Relaxed surfaces of Sr11Pb4Ti10O35 (P1)

Miller indices refer to the conventional cell with roughly a = 8.8 Å, b = 8.8 Å, c = 11.9 Å, alpha = 68.5°, beta = 68.5°, gamma = 90.0°. A slab's termination, or an adsorbate's site, needn't be the most stable one. Unless it was free, the lattice is the bulk crystal's, which may come from another functional.

A (001) slab (70 O, 8 Pb, 22 Sr and 20 Ti atoms), relaxed in r2SCAN with the first 50 atoms held:
120
Lattice="8.7337 0 0 -0.0352 8.7667 0 0 0 33.56" pbc="T T F"
O 4.307 0.195 13.626
O 1.684 1.067 13.621
Ti 6.053 1.061 13.638
O 7.796 1.944 13.604
O 8.656 4.565 13.637
O 6.023 5.444 13.618
O 3.408 6.325 13.605
Ti 7.775 6.313 13.602
O 0.785 7.202 13.618
Ti 2.532 8.072 13.621
O 6.894 8.08 13.602
Ti 0.805 2.809 13.653
O 5.165 2.827 13.668
O 2.547 3.696 13.654
Ti 4.284 4.566 13.696
Sr 8.667 0.185 15.431
Sr 6.913 3.719 15.447
Sr 1.644 5.478 15.432
Sr 5.156 7.223 15.417
Sr 3.418 1.939 15.458
O 6.08 1.037 15.583
O 0.799 2.785 15.588
O 4.278 4.615 15.62
O 7.771 6.312 15.589
O 2.535 8.063 15.579
O 8.545 0.517 17.944
O 5.018 7.336 17.94
O 3.268 2.246 17.975
Pb 0.807 2.757 18.05
O 6.798 4.01 17.965
O 1.73 5.705 17.958
Pb 2.56 8.006 18.045
Pb 6.131 1.017 18.068
Sr 4.242 4.682 18.139
Pb 7.734 6.276 18.059
Ti 3.397 2.044 19.877
Ti 6.853 3.786 19.916
Ti 1.618 5.533 19.946
O 6.816 8.285 19.93
Ti 8.659 0.283 19.971
O 4.232 0.384 19.969
O 1.589 1.298 19.998
O 7.697 2.143 19.998
O 5.083 3.036 19.975
O 2.5 3.911 20.031
O 8.586 4.794 19.963
O 5.953 5.644 19.995
O 3.356 6.515 20.005
Ti 5.113 7.303 19.964
O 0.735 7.41 19.963
Pb 3.779 1.508 7.723
O 4.188 4.677 7.742
Pb 1.852 4.931 7.72
O 6.19 1.128 7.775
O 0.692 2.742 7.758
Pb 7.118 3.358 7.836
O 7.64 6.558 7.782
Pb 5.248 6.754 7.75
O 2.447 8.3 7.781
Sr 8.724 0.113 7.884
O 2.471 3.798 9.641
O 8.586 4.58 9.629
Ti 7.834 6.274 9.591
Ti 2.528 7.986 9.617
O 4.275 0.323 9.655
Ti 6.103 0.965 9.736
O 7.759 2.017 9.748
Ti 0.852 2.716 9.729
O 5.179 2.866 9.675
Ti 4.339 4.49 9.698
O 5.954 5.569 9.671
O 3.411 6.382 9.7
O 0.763 7.237 9.732
O 1.618 1.076 9.824
O 6.924 8.136 9.852
O 4.259 4.552 11.634
Sr 8.707 0.125 11.695
O 5.998 1.131 11.673
Sr 3.444 1.891 11.682
O 0.813 2.893 11.663
Sr 6.938 3.689 11.676
Sr 1.68 5.436 11.65
O 7.77 6.274 11.676
Sr 5.147 7.144 11.66
O 2.56 8.095 11.67
O 8.582 0.353 21.887
Sr 5.992 1.211 21.876
O 3.369 2.112 21.913
Sr 0.754 2.959 21.875
O 6.851 3.901 21.902
Sr 4.237 4.705 21.893
O 1.58 5.665 21.904
Sr 7.722 6.455 21.886
O 5.109 7.413 21.901
Sr 2.49 8.221 21.879
Ti 8.613 0.346 23.94
O 4.244 0.363 23.882
O 1.612 1.241 23.855
Ti 3.367 2.097 23.87
O 7.73 2.119 23.863
O 5.109 2.997 23.863
O 2.481 3.879 23.854
Ti 6.86 3.852 23.897
O 8.594 4.753 23.874
Ti 1.611 5.613 23.909
O 5.97 5.632 23.876
O 3.349 6.507 23.862
O 0.718 7.386 23.889
Ti 5.099 7.36 23.933
O 6.833 8.259 23.895
Sr 5.974 1.253 25.611
Sr 0.762 2.984 25.606
Sr 4.225 4.713 25.608
Sr 7.718 6.465 25.617
Sr 2.48 8.254 25.613
O 8.618 0.389 25.826
O 3.353 2.131 25.807
O 6.846 3.875 25.813
O 1.607 5.626 25.816
O 5.079 7.38 25.828
